Relaxed surfaces of Ni20Sn3B6 (Fm-3m)

Miller indices refer to the conventional cell with roughly a = 10.6 Å. A slab's termination, or an adsorbate's site, needn't be the most stable one. Unless it was free, the lattice is the bulk crystal's, which may come from another functional.

A (111) slab (12 B, 40 Ni and 6 Sn atoms), relaxed in r2SCAN with the first 41 atoms held:
58
Lattice="7.4802 0 0 -3.7401 6.478 0 0 0 25.5395" pbc="T T F"
Sn 3.74 2.159 5.375
Ni -1.228 2.21 6.053
Ni 1.228 2.21 6.053
Ni -2.44 4.309 6.053
Ni 2.44 4.309 6.053
Ni -1.212 6.437 6.053
Ni 1.212 6.437 6.053
Sn 0 0 6.718
Ni 0 4.319 6.836
B -1.658 3.361 7.619
B 1.658 3.361 7.619
B 0 6.233 7.619
Ni 2.513 1.451 7.995
Ni 4.967 1.451 7.995
Ni 3.74 3.576 7.995
Ni 0 2.222 8.253
Ni -1.815 5.367 8.253
Ni 1.815 5.367 8.253
Ni -1.713 3.33 9.643
Ni 1.713 3.33 9.643
Ni 0 6.297 9.643
Ni 1.277 0.737 9.912
Ni 6.203 0.737 9.912
Ni 3.74 5.004 9.912
B 0 2.378 10.316
B -1.68 5.289 10.316
B 1.68 5.289 10.316
Sn 3.74 2.159 10.471
Ni 0 4.319 11.042
Sn 0 0 11.998
Ni 2.554 0 11.998
Ni 4.926 0 11.998
Ni -1.277 2.212 11.998
Ni 1.277 2.212 11.998
Ni -2.463 4.266 11.998
Ni 2.463 4.266 11.998
Ni 3.74 2.159 12.953
Sn 0 4.319 13.524
B 2.06 1.189 13.679
B 5.42 1.189 13.679
B 3.74 4.1 13.679
Ni 0 1.504 14.101
Ni -2.437 5.726 14.101
Ni 2.437 5.726 14.101
Ni 3.74 0.182 14.342
Ni 2.027 3.148 14.342
Ni 5.453 3.148 14.342
Ni 2.015 1.163 15.737
Ni 5.465 1.163 15.737
Ni 3.74 4.152 15.737
Ni 0 2.899 16.118
Ni -1.229 5.028 16.118
Ni 1.229 5.028 16.118
B 3.74 0.223 16.354
B 2.063 3.128 16.354
B 5.417 3.128 16.354
Sn 0 0 16.513
Ni 3.74 2.159 17.042

A (111) slab with H added as an adsorbate (12 B, 1 H, 40 Ni and 6 Sn atoms), relaxed in r2SCAN with the first 41 atoms held:
59
Lattice="7.4802 0 0 -3.7401 6.478 0 0 0 25.5395" pbc="T T F"
Sn 3.74 2.159 5.375
Ni -1.228 2.21 6.053
Ni 1.228 2.21 6.053
Ni -2.44 4.309 6.053
Ni 2.44 4.309 6.053
Ni -1.212 6.437 6.053
Ni 1.212 6.437 6.053
Sn 0 0 6.718
Ni 0 4.319 6.836
B -1.658 3.361 7.619
B 1.658 3.361 7.619
B 0 6.233 7.619
Ni 2.513 1.451 7.995
Ni 4.967 1.451 7.995
Ni 3.74 3.576 7.995
Ni 0 2.222 8.253
Ni -1.815 5.367 8.253
Ni 1.815 5.367 8.253
Ni -1.713 3.33 9.643
Ni 1.713 3.33 9.643
Ni 0 6.297 9.643
Ni 1.277 0.737 9.912
Ni 6.203 0.737 9.912
Ni 3.74 5.004 9.912
B 0 2.378 10.316
B -1.68 5.289 10.316
B 1.68 5.289 10.316
Sn 3.74 2.159 10.471
Ni 0 4.319 11.042
Sn 0 0 11.998
Ni 2.554 0 11.998
Ni 4.926 0 11.998
Ni -1.277 2.212 11.998
Ni 1.277 2.212 11.998
Ni -2.463 4.266 11.998
Ni 2.463 4.266 11.998
Ni 3.74 2.159 12.953
Sn 0 4.319 13.524
B 2.06 1.189 13.679
B 5.42 1.189 13.679
B 3.74 4.1 13.679
Ni 0 1.512 14.113
Ni -2.43 5.722 14.112
Ni 2.431 5.722 14.113
Ni 3.74 0.185 14.34
Ni 2.03 3.147 14.34
Ni 5.45 3.147 14.34
Ni 2.005 1.157 15.74
Ni 5.475 1.158 15.74
Ni 3.74 4.163 15.74
Ni 0 2.882 16.181
Ni -1.243 5.036 16.179
Ni 1.245 5.037 16.181
B 3.74 0.264 16.334
B 2.099 3.107 16.334
B 5.382 3.107 16.334
Sn 0 0 16.53
Ni 3.74 2.159 17.043
H 0.001 4.318 17.055

A (111) slab with H added as an adsorbate (12 B, 1 H, 40 Ni and 6 Sn atoms), relaxed in r2SCAN with the first 40 atoms held:
59
Lattice="7.4802 0 0 -3.7401 6.478 0 0 0 25.5395" pbc="T T F"
Ni 3.74 2.159 6.007
Sn 0 0 6.518
B 3.74 0.223 6.694
B 2.063 3.128 6.694
B 5.417 3.128 6.694
Ni 0 2.897 6.94
Ni -1.231 5.03 6.94
Ni 1.231 5.03 6.94
Ni 2.012 1.162 7.307
Ni 5.468 1.162 7.307
Ni 3.74 4.154 7.307
Ni 3.74 0.18 8.703
Ni 2.026 3.149 8.703
Ni 5.454 3.149 8.703
Ni 0 1.474 8.957
Ni -2.463 5.741 8.957
Ni 2.463 5.741 8.957
B 2.06 1.189 9.36
B 5.42 1.189 9.36
B 3.74 4.1 9.36
Sn 0 4.319 9.515
Ni 3.74 2.159 10.086
Sn 0 0 11.042
Ni 2.554 0 11.042
Ni 4.926 0 11.042
Ni -1.277 2.212 11.042
Ni 1.277 2.212 11.042
Ni -2.463 4.266 11.042
Ni 2.463 4.266 11.042
Ni 0 4.319 11.998
Sn 3.74 2.159 12.569
B 0 2.378 12.724
B -1.68 5.289 12.724
B 1.68 5.289 12.724
Ni 1.277 0.737 13.127
Ni 6.203 0.737 13.127
Ni 3.74 5.004 13.127
Ni -1.713 3.33 13.396
Ni 1.713 3.33 13.396
Ni 0 6.297 13.396
Ni 0.002 2.249 14.793
Ni -1.804 5.36 14.78
Ni 1.793 5.352 14.793
Ni 2.517 1.446 15.045
Ni 4.97 1.449 15.04
Ni 3.747 3.576 15.046
B -1.665 3.354 15.416
B 1.654 3.364 15.427
B 0.003 6.244 15.416
Ni -0.008 4.324 16.28
Sn -3.724 6.469 16.261
Ni -1.224 2.178 16.976
Ni 1.237 2.201 16.988
Ni -2.443 4.3 17.002
Ni 2.453 4.307 16.988
Ni -1.205 6.445 17.002
Ni 1.242 6.449 16.976
H -1.02 4.908 17.63
Sn 3.743 2.158 17.674

A (111) slab with H added as an adsorbate (12 B, 1 H, 40 Ni and 6 Sn atoms), relaxed in r2SCAN with the first 40 atoms held:
59
Lattice="7.4802 0 0 -3.7401 6.478 0 0 0 25.5395" pbc="T T F"
Ni 3.74 2.159 6.007
Sn 0 0 6.518
B 3.74 0.223 6.694
B 2.063 3.128 6.694
B 5.417 3.128 6.694
Ni 0 2.897 6.94
Ni -1.231 5.03 6.94
Ni 1.231 5.03 6.94
Ni 2.012 1.162 7.307
Ni 5.468 1.162 7.307
Ni 3.74 4.154 7.307
Ni 3.74 0.18 8.703
Ni 2.026 3.149 8.703
Ni 5.454 3.149 8.703
Ni 0 1.474 8.957
Ni -2.463 5.741 8.957
Ni 2.463 5.741 8.957
B 2.06 1.189 9.36
B 5.42 1.189 9.36
B 3.74 4.1 9.36
Sn 0 4.319 9.515
Ni 3.74 2.159 10.086
Sn 0 0 11.042
Ni 2.554 0 11.042
Ni 4.926 0 11.042
Ni -1.277 2.212 11.042
Ni 1.277 2.212 11.042
Ni -2.463 4.266 11.042
Ni 2.463 4.266 11.042
Ni 0 4.319 11.998
Sn 3.74 2.159 12.569
B 0 2.378 12.724
B -1.68 5.289 12.724
B 1.68 5.289 12.724
Ni 1.277 0.737 13.127
Ni 6.203 0.737 13.127
Ni 3.74 5.004 13.127
Ni -1.713 3.33 13.396
Ni 1.713 3.33 13.396
Ni 0 6.297 13.396
Ni 0 2.24 14.789
Ni -1.8 5.358 14.789
Ni 1.8 5.358 14.789
Ni 2.51 1.449 15.046
Ni 4.971 1.449 15.046
Ni 3.74 3.58 15.046
B -1.674 3.352 15.421
B 1.674 3.352 15.421
B 0 6.251 15.421
Sn 0 0 16.299
Ni 0 4.319 16.276
Ni -1.232 2.204 16.994
Ni 1.232 2.204 16.994
Ni -2.448 4.309 16.994
Ni 2.448 4.309 16.994
Ni -1.215 6.443 16.994
Ni 1.215 6.443 16.994
Sn 3.74 2.159 17.673
H 0 4.319 17.761
